Relaxed structures from a DFT study of Sn on Si's site at the C core of the basal 30° Shockley partial in SiC (P63mc)

They can include metastable forms and reference structures, such as a clean host or a free molecule. Learned potentials proposed many of the starting structures, and made any amorphous part.

The defect in the dipole's cell (C448Si447Sn, charge -1, net moment 0.9 μB), relaxed in r2SCAN:
896
Lattice="19.1785 -20.1684 -0.681 18.2296 20.1684 0.7312 0 0 12.3107" pbc="T T T"
Si 20.821 -2.2 0.131
C 15.417 -0.335 0.092
Si 11.864 0.244 0.076
C 17.268 -17.956 0.193
Si 20.831 -17.33 0.197
C 20.899 -5.354 0.242
Si 19.108 -4.731 0.229
C 19.056 -2.836 0.156
C 24.434 -2.799 0.184
Si 15.499 -2.226 0.196
Si 26.21 -2.136 0.196
C 15.552 -15.435 0.289
C 20.886 -15.44 0.252
Si 19.113 -14.81 0.264
C 19.143 -12.913 0.297
C 24.502 -12.923 0.318
Si 15.587 -12.292 0.331
Si 20.926 -12.29 0.297
C 15.594 -10.407 0.329
C 20.933 -10.397 0.305
Si 17.371 -9.776 0.306
Si 22.714 -9.762 0.325
C 17.365 -7.883 0.286
C 22.707 -7.86 0.318
Si 15.586 -7.269 0.301
Si 20.92 -7.245 0.285
C 15.568 -5.386 0.274
Si 13.788 -4.774 0.321
Si 24.475 -4.695 0.278
C 13.756 -2.892 0.293
C 13.807 -12.906 0.37
C 10.257 -10.395 0.432
C 26.288 -10.4 0.384
Si 12.037 -9.78 0.38
Si 28.07 -9.764 0.45
C 12.032 -7.899 0.36
Si 10.251 -7.294 0.424
Si 26.285 -7.209 0.392
C 10.246 -5.424 0.432
C 26.282 -5.297 0.358
Si 10.246 -2.337 0.372
C 28.067 -7.852 0.476
Si 8.475 -4.793 0.504
Si 29.896 -4.696 0.543
C 8.48 -2.915 0.547
C 31.673 -5.348 0.596
C 29.94 -2.8 0.603
Si 8.646 0.244 0.621
C 3.214 -2.846 0.67
Si 4.99 -2.22 0.658
Si 31.754 -2.189 0.69
C 5.056 -0.327 0.762
C 31.879 -0.297 0.838
Si 3.313 0.316 0.783
Si 35.419 0.324 0.838
Si 30.144 0.346 0.911
C 3.421 2.205 0.875
Si 7.044 2.79 0.937
C 8.842 2.115 0.988
C 30.201 2.242 1.027
Si 33.739 2.845 0.963
C 7.088 4.688 0.996
Si 5.301 5.34 0.966
Si 7.111 7.863 1.042
Si 28.481 2.971 1.144
Si 10.696 5.299 1.117
Si 32.019 5.371 1.074
C 10.691 7.215 1.122
C 12.497 4.684 1.248
C 28.49 4.826 1.166
Si 26.71 5.418 1.243
C 26.708 7.295 1.235
Si 12.472 7.859 1.203
Si 28.489 7.9 1.177
C 12.464 9.759 1.214
Si 24.925 10.395 1.232
C 24.926 12.275 1.229
Si 12.472 12.926 1.247
C 24.998 2.252 1.315
Si 12.521 2.783 1.335
C 23.181 4.752 1.322
Si 16.078 5.349 1.32
Si 21.404 5.372 1.34
C 16.053 7.247 1.279
C 21.383 7.263 1.308
Si 17.828 7.876 1.301
Si 23.153 7.895 1.285
C 17.818 9.765 1.291
C 23.148 9.774 1.268
Si 14.248 10.393 1.259
Si 19.596 10.399 1.292
C 14.253 12.293 1.28
C 19.602 12.292 1.301
Si 17.827 12.917 1.308
Si 23.156 12.906 1.274
C 17.851 14.805 1.34
C 23.171 14.788 1.306
Si 16.08 15.44 1.339
Si 21.407 15.431 1.34
Si 25.076 0.353 1.436
C 14.339 2.185 1.41
C 19.707 2.215 1.423
Si 17.918 2.836 1.419
Si 23.224 2.865 1.37
C 17.866 4.726 1.353
C 16.131 17.334 1.4
Si 17.92 17.966 1.418
C 23.345 -0.297 1.524
Si 19.814 0.32 1.532
C 18 19.859 1.497
C 18.071 -0.324 1.572
Si 14.457 0.291 1.593
C 19.928 -17.958 1.721
Si 18.164 -17.328 1.741
C 16.404 -2.853 1.732
C 21.733 -2.823 1.693
Si 18.157 -2.213 1.684
Si 23.504 -2.181 1.688
C 12.665 -0.363 1.702
C 18.215 -15.439 1.797
Si 16.447 -14.808 1.828
Si 21.791 -14.816 1.8
C 21.821 -12.915 1.834
Si 18.254 -12.293 1.841
C 18.262 -10.403 1.843
Si 20.04 -9.769 1.841
C 14.696 -7.887 1.849
C 20.033 -7.873 1.826
Si 18.25 -7.256 1.818
C 18.23 -5.368 1.781
C 23.584 -5.333 1.819
Si 16.446 -4.746 1.793
Si 21.785 -4.718 1.775
C 27.207 -2.719 1.815
Si 12.833 -2.248 1.813
C 16.473 -12.914 1.861
Si 12.926 -12.28 1.919
Si 23.607 -12.293 1.854
C 12.928 -10.402 1.911
C 23.61 -10.394 1.87
Si 14.704 -9.777 1.871
Si 25.394 -9.758 1.914
C 25.388 -7.845 1.919
Si 12.913 -7.277 1.888
Si 23.598 -7.229 1.861
C 12.895 -5.394 1.873
Si 27.192 -4.652 1.903
Si 9.364 -9.78 1.98
C 9.36 -7.904 1.968
Si 7.587 -7.28 2.028
Si 28.965 -7.22 2.032
Si 11.115 -4.771 1.954
C 11.073 -2.85 1.971
C 7.595 -5.405 2.053
C 28.976 -5.315 2.05
Si 5.835 -4.752 2.11
Si 7.658 -2.261 2.128
Si 29.053 -2.157 2.144
Si 32.581 -4.72 2.159
C 5.871 -2.858 2.17
C 32.631 -2.824 2.228
Si 2.343 -2.206 2.22
C 7.81 -0.369 2.215
Si 34.431 -2.198 2.267
C 2.412 -0.313 2.299
Si 0.661 0.322 2.319
Si 6.013 0.29 2.286
Si 27.636 0.551 2.348
C 34.519 -0.305 2.366
Si 32.762 0.332 2.403
C 6.121 2.177 2.445
Si 4.338 2.822 2.43
C 29.274 -0.292 2.456
C 32.844 2.22 2.498
C 4.393 4.716 2.489
Si 9.777 2.728 2.612
Si 31.093 2.861 2.568
C 9.791 4.648 2.621
C 31.125 4.749 2.618
Si 7.998 5.311 2.558
C 8.009 7.225 2.586
C 27.619 2.369 2.707
Si 29.371 5.415 2.698
C 29.377 7.293 2.708
Si 9.792 7.853 2.651
C 9.787 9.759 2.678
Si 11.568 10.398 2.743
Si 25.852 2.917 2.826
C 25.826 4.79 2.799
Si 13.394 5.33 2.789
Si 24.054 5.395 2.845
C 13.375 7.233 2.755
C 18.721 7.255 2.847
C 24.042 7.28 2.822
Si 15.154 7.868 2.806
Si 20.493 7.884 2.845
Si 25.818 7.9 2.78
C 15.144 9.761 2.804
C 20.485 9.769 2.83
C 25.814 9.774 2.762
Si 16.925 10.396 2.827
Si 22.261 10.401 2.811
C 11.569 12.304 2.77
C 16.931 12.292 2.842
C 22.266 12.289 2.814
Si 15.152 12.918 2.829
Si 20.494 12.915 2.841
C 11.606 2.134 2.878
C 22.357 2.23 2.928
Si 15.24 2.823 2.937
Si 20.578 2.847 2.948
C 15.191 4.714 2.858
C 20.527 4.736 2.891
Si 18.746 5.361 2.885
C 15.178 14.809 2.862
C 20.514 14.8 2.873
Si 18.747 15.437 2.889
C 18.792 17.329 2.947
C 26.055 -0.247 2.99
Si 22.451 0.335 3.044
C 17.04 2.204 2.967
C 15.415 -0.34 3.12
C 20.708 -0.312 3.089
Si 17.159 0.308 3.08
C 19.058 -2.837 3.237
Si 20.82 -2.2 3.212
C 17.268 -17.956 3.27
Si 20.834 -17.332 3.272
C 20.887 -15.441 3.329
Si 19.114 -14.811 3.341
C 15.567 -5.383 3.347
C 20.899 -5.354 3.321
Si 19.109 -4.732 3.308
C 13.752 -2.879 3.332
C 24.45 -2.786 3.261
Si 15.499 -2.229 3.255
Si 26.238 -2.116 3.28
Si 11.793 0.249 3.279
C 15.553 -15.434 3.366
C 13.808 -12.906 3.448
C 19.143 -12.914 3.375
C 24.501 -12.921 3.396
Si 15.588 -12.292 3.407
Si 20.927 -12.291 3.374
C 15.594 -10.407 3.404
C 20.933 -10.398 3.383
Si 17.371 -9.776 3.383
Si 22.714 -9.763 3.403
C 12.032 -7.901 3.437
C 17.364 -7.883 3.362
C 22.707 -7.861 3.396
Si 15.585 -7.268 3.378
Si 20.92 -7.245 3.363
C 26.284 -5.297 3.434
Si 13.787 -4.769 3.386
Si 24.481 -4.688 3.355
C 10.256 -10.394 3.51
C 26.288 -10.4 3.462
Si 12.037 -9.781 3.456
Si 28.07 -9.764 3.526
Si 10.252 -7.293 3.492
Si 26.286 -7.208 3.468
C 10.247 -5.423 3.502
C 28.067 -7.852 3.552
Si 8.475 -4.794 3.591
Si 29.894 -4.697 3.625
Si 10.23 -2.321 3.609
C 31.672 -5.348 3.674
C 8.474 -2.92 3.655
C 3.217 -2.845 3.741
C 29.936 -2.802 3.693
Si 4.996 -2.22 3.726
Si 31.749 -2.185 3.775
C 5.077 -0.326 3.801
Si 3.324 0.315 3.839
Si 8.589 0.263 3.849
C 31.859 -0.293 3.934
Si 35.421 0.324 3.917
C 3.425 2.203 3.949
Si 30.103 0.354 4.007
Si 7.033 2.805 4.022
Si 33.74 2.846 4.041
Si 5.298 5.344 4.044
C 8.811 2.14 4.082
C 30.204 2.24 4.111
C 7.082 4.699 4.075
Si 7.111 7.863 4.12
C 10.218 -0.507 4.154
Si 28.475 2.927 4.231
C 28.485 4.802 4.247
Si 10.699 5.302 4.191
Si 32.02 5.372 4.151
C 10.691 7.217 4.198
C 12.504 4.693 4.318
Si 26.713 5.412 4.321
C 26.709 7.292 4.312
Si 12.473 7.859 4.277
Si 28.488 7.902 4.255
C 12.464 9.759 4.29
C 23.149 9.775 4.345
Si 14.248 10.393 4.336
Si 24.926 10.397 4.308
C 24.927 12.279 4.305
Si 12.472 12.926 4.324
Si 23.157 12.908 4.349
C 24.998 2.261 4.39
Si 12.539 2.799 4.404
Si 23.225 2.866 4.446
C 17.865 4.725 4.43
C 23.181 4.753 4.399
Si 16.077 5.349 4.397
Si 21.404 5.372 4.418
C 16.052 7.247 4.356
C 21.383 7.264 4.386
Si 17.828 7.876 4.379
Si 23.154 7.895 4.362
C 17.818 9.765 4.368
Si 19.596 10.399 4.37
C 14.253 12.293 4.358
C 19.602 12.292 4.379
Si 17.827 12.916 4.386
C 17.851 14.805 4.418
C 23.172 14.79 4.379
Si 16.08 15.44 4.416
Si 21.408 15.432 4.415
Si 25.115 0.37 4.498
C 14.36 2.19 4.48
C 19.706 2.215 4.502
Si 17.917 2.835 4.497
C 16.131 17.334 4.478
Si 17.92 17.966 4.496
C 18.055 -0.322 4.645
C 23.365 -0.288 4.586
Si 14.547 0.294 4.643
Si 19.806 0.319 4.608
C 18 19.859 4.577
C 12.859 -0.375 4.706
C 19.932 -17.959 4.799
Si 18.166 -17.33 4.818
C 16.394 -2.85 4.805
C 21.737 -2.82 4.769
Si 18.151 -2.212 4.76
Si 23.508 -2.173 4.761
C 18.216 -15.439 4.875
Si 16.447 -14.809 4.906
Si 21.788 -14.812 4.878
C 16.473 -12.914 4.939
C 21.819 -12.912 4.912
Si 18.254 -12.293 4.918
Si 23.606 -12.292 4.932
C 18.261 -10.403 4.921
C 23.611 -10.393 4.948
Si 14.709 -9.782 4.948
Si 20.04 -9.77 4.919
C 14.706 -7.899 4.926
C 20.032 -7.873 4.903
Si 18.249 -7.256 4.896
Si 23.599 -7.229 4.937
C 12.928 -5.429 4.944
C 18.227 -5.367 4.858
C 23.585 -5.333 4.893
Si 16.442 -4.744 4.87
Si 21.787 -4.716 4.852
C 27.198 -2.73 4.897
Si 12.882 -2.269 4.874
Si 12.926 -12.279 4.996
C 12.929 -10.4 4.989
Si 25.393 -9.756 4.991
C 9.364 -7.894 5.047
C 25.389 -7.844 4.996
Si 12.93 -7.295 4.963
Si 11.155 -4.841 5.026
Si 27.189 -4.656 4.981
C 11.171 -3.01 5.033
Si 9.365 -9.774 5.058
Si 7.587 -7.28 5.106
Si 28.965 -7.222 5.11
C 7.589 -5.408 5.132
C 28.974 -5.319 5.129
Si 5.827 -4.756 5.188
Si 32.583 -4.721 5.236
C 5.843 -2.87 5.248
Si 7.601 -2.249 5.208
Si 29.023 -2.146 5.223
C 32.636 -2.827 5.303
Si 2.352 -2.206 5.296
Si 34.433 -2.198 5.343
C 7.616 -0.356 5.309
C 2.435 -0.313 5.373
C 34.525 -0.306 5.441
Si 0.672 0.321 5.395
Si 5.927 0.306 5.375
C 29.161 -0.262 5.517
Si 32.773 0.333 5.472
C 6.099 2.191 5.524
Si 4.329 2.833 5.509
C 32.847 2.221 5.575
Si 31.097 2.863 5.643
C 4.387 4.723 5.567
Si 8 5.314 5.635
Si 9.798 2.745 5.677
C 9.797 4.66 5.697
C 31.127 4.751 5.695
C 8.008 7.228 5.665
Si 9.791 7.856 5.728
C 27.59 2.372 5.78
Si 29.373 5.417 5.767
C 13.376 7.242 5.83
C 29.378 7.294 5.782
C 9.787 9.762 5.754
C 25.816 9.776 5.839
Si 11.569 10.398 5.82
C 11.569 12.304 5.848
C 10.251 -0.51 5.901
C 11.644 2.157 5.931
Si 25.837 2.928 5.901
C 15.19 4.717 5.938
C 25.821 4.797 5.879
Si 13.396 5.344 5.863
Si 24.051 5.399 5.923
C 18.721 7.255 5.925
C 24.041 7.283 5.9
Si 15.155 7.871 5.883
Si 20.493 7.884 5.923
Si 25.818 7.901 5.857
C 15.145 9.763 5.881
C 20.485 9.77 5.907
Si 16.926 10.396 5.905
Si 22.262 10.402 5.889
C 16.931 12.292 5.919
C 22.267 12.29 5.891
Si 15.153 12.918 5.907
Si 20.494 12.916 5.918
C 15.178 14.808 5.939
C 20.516 14.802 5.95
C 25.948 -0.285 6.046
C 17.038 2.206 6.048
C 22.36 2.23 6.006
Si 15.237 2.826 6.017
Si 20.579 2.846 6.026
C 20.528 4.735 5.968
Si 18.745 5.36 5.963
Si 18.749 15.438 5.966
C 18.796 17.331 6.024
Si 11.893 0.26 6.141
Si 22.46 0.335 6.113
Si 27.59 0.554 6.143
C 15.426 -0.335 6.213
C 20.71 -0.311 6.164
Si 17.163 0.31 6.171
C 17.268 -17.957 6.348
C 19.056 -2.835 6.313
C 24.433 -2.799 6.34
Si 15.502 -2.227 6.339
Si 20.821 -2.2 6.287
Si 20.833 -17.331 6.352
C 15.552 -15.435 6.445
C 20.887 -15.44 6.407
Si 19.114 -14.811 6.419
C 17.365 -7.883 6.441
Si 20.92 -7.245 6.44
C 15.569 -5.385 6.427
C 20.899 -5.353 6.398
Si 19.108 -4.73 6.385
Si 24.475 -4.695 6.433
C 13.759 -2.891 6.413
Si 26.21 -2.136 6.352
C 13.807 -12.906 6.525
C 19.143 -12.913 6.453
C 24.501 -12.922 6.473
Si 15.587 -12.292 6.486
Si 20.927 -12.291 6.452
C 15.594 -10.406 6.485
C 20.934 -10.397 6.461
C 26.287 -10.396 6.538
Si 12.037 -9.779 6.535
Si 17.371 -9.776 6.461
Si 22.715 -9.762 6.48
C 12.032 -7.897 6.515
C 22.707 -7.859 6.473
Si 15.586 -7.268 6.456
Si 26.285 -7.208 6.547
C 26.281 -5.297 6.513
Si 13.79 -4.772 6.461
Si 10.251 -2.312 6.503
C 10.257 -10.394 6.587
Si 28.07 -9.762 6.604
C 28.067 -7.851 6.631
Si 10.253 -7.288 6.579
C 10.25 -5.414 6.585
Si 8.478 -4.786 6.658
Si 29.896 -4.696 6.698
C 8.488 -2.907 6.699
C 31.673 -5.348 6.751
C 3.217 -2.845 6.824
C 29.94 -2.8 6.759
Si 4.995 -2.22 6.81
Si 31.754 -2.189 6.845
Si 8.672 0.256 6.758
C 5.073 -0.327 6.909
Si 3.323 0.316 6.935
C 31.879 -0.297 6.993
Si 35.419 0.324 6.994
C 3.424 2.204 7.029
Si 30.143 0.346 7.067
C 8.845 2.129 7.139
Si 7.046 2.794 7.089
Si 33.74 2.845 7.119
Si 5.3 5.341 7.12
C 30.201 2.242 7.183
C 7.086 4.693 7.151
Si 32.019 5.372 7.229
Si 7.109 7.868 7.196
Si 28.481 2.971 7.299
C 28.49 4.826 7.321
Si 10.692 5.315 7.27
C 10.689 7.226 7.276
Si 28.489 7.9 7.332
C 12.502 4.72 7.39
Si 26.711 5.418 7.398
C 16.051 7.248 7.434
C 26.708 7.295 7.39
Si 12.473 7.861 7.355
Si 23.153 7.895 7.441
C 12.465 9.76 7.368
C 17.818 9.766 7.446
C 23.148 9.774 7.423
Si 14.249 10.394 7.414
Si 19.596 10.399 7.448
Si 24.925 10.396 7.386
C 14.253 12.294 7.436
C 24.926 12.276 7.381
Si 12.472 12.927 7.402
Si 23.157 12.907 7.428
C 24.997 2.252 7.471
Si 12.528 2.835 7.466
Si 23.224 2.864 7.526
C 17.864 4.726 7.509
C 23.181 4.752 7.477
Si 16.076 5.351 7.476
Si 21.404 5.371 7.496
C 21.383 7.263 7.464
Si 17.827 7.877 7.457
C 19.602 12.292 7.456
Si 17.827 12.917 7.463
C 17.851 14.805 7.495
C 23.172 14.79 7.459
Si 16.08 15.44 7.494
Si 21.408 15.432 7.494
Si 25.075 0.353 7.592
C 14.34 2.194 7.562
C 19.706 2.215 7.58
Si 17.917 2.837 7.576
C 16.131 17.334 7.555
Si 17.92 17.966 7.573
C 12.771 -0.407 7.671
C 18.062 -0.322 7.726
C 23.344 -0.297 7.681
Si 14.493 0.298 7.712
Si 19.809 0.32 7.688
C 18 19.859 7.652
C 21.732 -2.822 7.85
Si 18.153 -2.211 7.839
Si 23.503 -2.181 7.844
C 19.929 -17.958 7.876
Si 18.165 -17.329 7.896
C 18.228 -5.367 7.936
Si 16.444 -4.743 7.948
Si 21.784 -4.718 7.931
C 16.397 -2.849 7.885
Si 12.849 -2.259 7.933
C 18.216 -15.439 7.952
Si 16.447 -14.808 7.984
Si 21.791 -14.816 7.956
C 16.473 -12.914 8.016
C 21.82 -12.915 7.989
Si 18.254 -12.292 7.996
Si 23.606 -12.292 8.01
C 18.262 -10.403 7.999
C 23.61 -10.393 8.026
Si 14.704 -9.775 8.026
Si 20.04 -9.769 7.996
C 14.695 -7.884 8.004
C 20.032 -7.872 7.981
Si 12.913 -7.27 8.041
Si 18.249 -7.255 7.973
Si 23.598 -7.229 8.017
C 12.895 -5.383 8.023
C 23.583 -5.333 7.975
C 27.207 -2.72 7.971
Si 12.926 -12.279 8.074
C 12.928 -10.401 8.066
Si 9.364 -9.778 8.134
Si 25.393 -9.756 8.069
C 9.361 -7.902 8.122
C 25.388 -7.844 8.075
Si 11.114 -4.757 8.108
Si 27.192 -4.652 8.058
C 11.068 -2.818 8.126
Si 7.586 -7.282 8.18
Si 28.965 -7.22 8.188
C 7.593 -5.41 8.202
C 28.976 -5.315 8.206
Si 5.835 -4.752 8.264
Si 32.581 -4.72 8.314
C 5.872 -2.858 8.323
Si 7.662 -2.264 8.282
Si 29.053 -2.157 8.299
C 32.631 -2.824 8.383
Si 2.345 -2.206 8.373
Si 34.431 -2.198 8.422
C 7.83 -0.371 8.365
Si 6.021 0.29 8.438
C 2.416 -0.313 8.45
C 34.519 -0.305 8.522
Si 0.664 0.322 8.472
Si 27.636 0.551 8.503
C 29.274 -0.292 8.611
Si 32.762 0.332 8.558
C 6.124 2.177 8.598
Si 4.34 2.821 8.585
C 4.394 4.716 8.644
C 32.844 2.22 8.653
Si 31.093 2.861 8.724
Si 7.987 5.331 8.713
C 8.002 7.239 8.742
Si 9.754 2.785 8.76
C 9.77 4.688 8.775
C 31.125 4.75 8.773
Si 9.789 7.859 8.807
C 9.786 9.763 8.833
C 27.619 2.369 8.862
Si 13.395 5.343 8.946
Si 29.371 5.415 8.853
C 13.375 7.242 8.911
C 29.378 7.293 8.863
Si 25.818 7.901 8.935
C 25.814 9.774 8.917
Si 11.569 10.398 8.898
C 11.569 12.305 8.926
C 11.586 2.339 9.002
Si 25.852 2.917 8.981
C 15.188 4.716 9.015
C 20.526 4.735 9.046
C 25.826 4.79 8.955
Si 18.744 5.36 9.041
Si 24.054 5.395 9
C 18.72 7.255 9.003
C 24.043 7.28 8.977
Si 15.154 7.871 8.962
Si 20.493 7.884 9
C 15.144 9.763 8.959
C 20.485 9.77 8.985
Si 16.926 10.397 8.983
Si 22.261 10.401 8.966
C 16.931 12.292 8.997
C 22.266 12.289 8.969
Si 15.152 12.918 8.985
Si 20.494 12.915 8.996
C 15.178 14.809 9.017
C 20.515 14.801 9.027
Si 18.748 15.437 9.044
C 26.055 -0.247 9.145
C 17.036 2.206 9.124
C 22.356 2.23 9.084
Si 15.234 2.823 9.094
Si 20.576 2.847 9.104
C 18.793 17.33 9.102
C 20.702 -0.312 9.246
Si 17.149 0.309 9.241
Si 22.448 0.335 9.2
C 15.4 -0.334 9.281
C 17.268 -17.956 9.425
Si 20.834 -17.331 9.427
C 19.053 -2.835 9.393
C 24.45 -2.786 9.416
Si 15.492 -2.225 9.412
Si 20.817 -2.2 9.367
Si 26.238 -2.116 9.435
Sn 11.716 0.25 9.385
C 15.553 -15.434 9.522
C 20.887 -15.44 9.485
Si 19.114 -14.811 9.496
C 19.143 -12.913 9.53
Si 20.927 -12.291 9.529
C 20.933 -10.397 9.538
Si 17.371 -9.775 9.538
C 17.364 -7.881 9.517
Si 15.584 -7.265 9.533
Si 20.919 -7.245 9.518
C 15.565 -5.38 9.502
C 20.898 -5.354 9.477
Si 13.785 -4.763 9.54
Si 19.106 -4.73 9.463
Si 24.481 -4.688 9.51
C 13.743 -2.871 9.486
C 13.808 -12.905 9.603
C 24.499 -12.919 9.552
Si 15.588 -12.292 9.562
C 15.594 -10.406 9.559
C 26.287 -10.397 9.619
Si 12.037 -9.779 9.611
Si 22.714 -9.762 9.558
C 12.033 -7.897 9.592
C 22.706 -7.861 9.551
Si 10.252 -7.291 9.645
Si 26.285 -7.208 9.624
C 26.283 -5.297 9.589
C 10.256 -10.393 9.665
Si 28.07 -9.763 9.683
C 28.067 -7.851 9.708
C 10.245 -5.42 9.655
Si 8.464 -4.808 9.746
C 31.672 -5.349 9.83
Si 29.894 -4.697 9.781
C 8.45 -2.947 9.811
C 29.936 -2.802 9.849
Si 10.197 -2.356 9.798
C 3.217 -2.845 9.895
Si 4.995 -2.22 9.881
Si 31.749 -2.185 9.93
C 5.076 -0.326 9.953
Si 3.323 0.315 9.991
Si 8.545 0.261 10.03
C 31.859 -0.293 10.09
Si 35.422 0.324 10.071
C 3.425 2.204 10.103
Si 30.103 0.354 10.162
C 8.812 2.141 10.232
Si 7.03 2.808 10.177
Si 33.74 2.846 10.196
C 7.079 4.702 10.23
Si 5.296 5.346 10.201
C 30.204 2.24 10.267
Si 10.693 5.314 10.349
Si 32.02 5.372 10.306
Si 7.108 7.868 10.276
Si 28.475 2.927 10.386
C 28.485 4.802 10.403
C 10.689 7.225 10.355
Si 12.473 7.86 10.436
Si 28.488 7.903 10.41
C 12.465 9.76 10.447
C 10.07 -0.604 10.472
C 24.997 2.261 10.545
C 12.506 4.722 10.487
Si 26.713 5.413 10.476
C 16.051 7.247 10.513
C 21.383 7.264 10.541
C 26.709 7.293 10.468
Si 17.827 7.876 10.535
Si 23.153 7.895 10.518
C 17.817 9.766 10.524
C 23.148 9.774 10.5
Si 14.249 10.394 10.492
Si 19.596 10.399 10.525
Si 24.926 10.397 10.463
C 14.253 12.294 10.513
C 19.602 12.292 10.534
C 24.927 12.278 10.459
Si 12.472 12.926 10.48
Si 17.827 12.917 10.541
Si 23.157 12.907 10.504
C 23.172 14.79 10.533
C 14.344 2.187 10.636
Si 12.533 2.84 10.567
Si 23.224 2.866 10.601
C 17.863 4.725 10.587
C 23.181 4.753 10.554
Si 16.074 5.349 10.554
Si 21.404 5.372 10.573
C 17.852 14.805 10.573
Si 16.081 15.44 10.572
Si 21.408 15.432 10.57
C 16.131 17.334 10.633
C 23.364 -0.289 10.74
Si 25.114 0.37 10.652
C 19.703 2.215 10.658
Si 17.914 2.835 10.654
Si 17.921 17.966 10.651
C 18.001 19.859 10.73
C 18.045 -0.322 10.806
Si 14.541 0.287 10.83
Si 19.799 0.319 10.766
C 21.737 -2.82 10.924
Si 18.145 -2.211 10.918
Si 23.508 -2.173 10.916
C 19.931 -17.959 10.954
Si 18.165 -17.33 10.974
C 18.216 -15.439 11.03
Si 21.787 -14.811 11.035
C 18.224 -5.366 11.014
C 23.584 -5.333 11.049
Si 16.438 -4.742 11.027
Si 21.786 -4.716 11.007
C 16.386 -2.846 10.965
C 12.898 -0.436 11.026
Si 16.447 -14.809 11.061
C 16.473 -12.913 11.094
C 21.818 -12.912 11.068
Si 18.254 -12.292 11.073
Si 23.606 -12.292 11.089
C 12.929 -10.4 11.143
C 18.261 -10.403 11.076
C 23.61 -10.393 11.104
Si 14.709 -9.782 11.103
Si 20.04 -9.769 11.074
Si 25.393 -9.756 11.148
C 14.707 -7.899 11.082
C 20.031 -7.872 11.059
Si 12.931 -7.293 11.119
Si 18.247 -7.255 11.051
Si 23.599 -7.229 11.093
C 12.93 -5.427 11.104
Si 27.189 -4.656 11.137
C 27.198 -2.73 11.052
Si 12.886 -2.297 11.063
Si 12.926 -12.278 11.151
Si 9.365 -9.775 11.212
C 9.363 -7.896 11.2
C 25.389 -7.844 11.153
Si 11.154 -4.852 11.186
C 11.168 -3.026 11.205
Si 7.585 -7.285 11.263
Si 28.965 -7.222 11.266
C 7.584 -5.416 11.29
C 28.974 -5.319 11.284
Si 5.824 -4.759 11.345
Si 32.583 -4.721 11.391
C 5.835 -2.873 11.407
Si 7.59 -2.254 11.367
Si 29.023 -2.145 11.378
C 32.636 -2.827 11.458
Si 2.351 -2.207 11.451
Si 34.433 -2.198 11.498
C 7.577 -0.356 11.487
C 2.433 -0.313 11.528
Si 0.67 0.321 11.55
Si 5.903 0.309 11.54
C 34.526 -0.306 11.596
Si 32.774 0.333 11.627
C 29.161 -0.262 11.672
C 6.094 2.194 11.681
C 32.847 2.221 11.73
Si 4.326 2.835 11.666
C 4.386 4.724 11.723
Si 9.792 2.739 11.836
Si 31.097 2.863 11.798
Si 7.999 5.313 11.79
C 8.008 7.227 11.819
C 27.59 2.372 11.935
C 9.795 4.655 11.853
C 31.127 4.751 11.85
Si 29.373 5.417 11.922
C 29.378 7.294 11.937
Si 9.791 7.855 11.886
C 9.787 9.761 11.912
C 25.821 4.797 12.034
Si 13.395 5.341 12.033
C 13.376 7.24 11.994
Si 15.155 7.87 12.041
Si 25.818 7.901 12.012
C 15.144 9.762 12.037
C 25.815 9.776 11.995
Si 11.569 10.397 11.977
Si 22.262 10.401 12.044
C 11.569 12.304 12.004
C 22.267 12.29 12.047
C 10.22 -0.537 12.109
C 11.633 2.144 12.085
Si 25.838 2.928 12.055
C 15.188 4.713 12.096
C 20.528 4.735 12.123
Si 18.746 5.36 12.118
Si 24.051 5.399 12.078
C 18.721 7.255 12.08
C 24.041 7.283 12.055
Si 20.494 7.884 12.078
C 20.485 9.77 12.063
Si 16.925 10.396 12.06
C 16.931 12.292 12.075
Si 15.153 12.917 12.062
Si 20.495 12.916 12.073
C 15.179 14.808 12.095
C 20.516 14.802 12.105
Si 18.749 15.438 12.122
C 25.948 -0.285 12.201
C 17.034 2.205 12.205
C 22.36 2.23 12.161
Si 15.23 2.82 12.174
Si 20.579 2.846 12.181
C 18.796 17.331 12.18
C 20.711 -0.312 12.317
Si 17.156 0.309 12.341
Si 22.46 0.335 12.267
Si 27.591 0.554 12.298
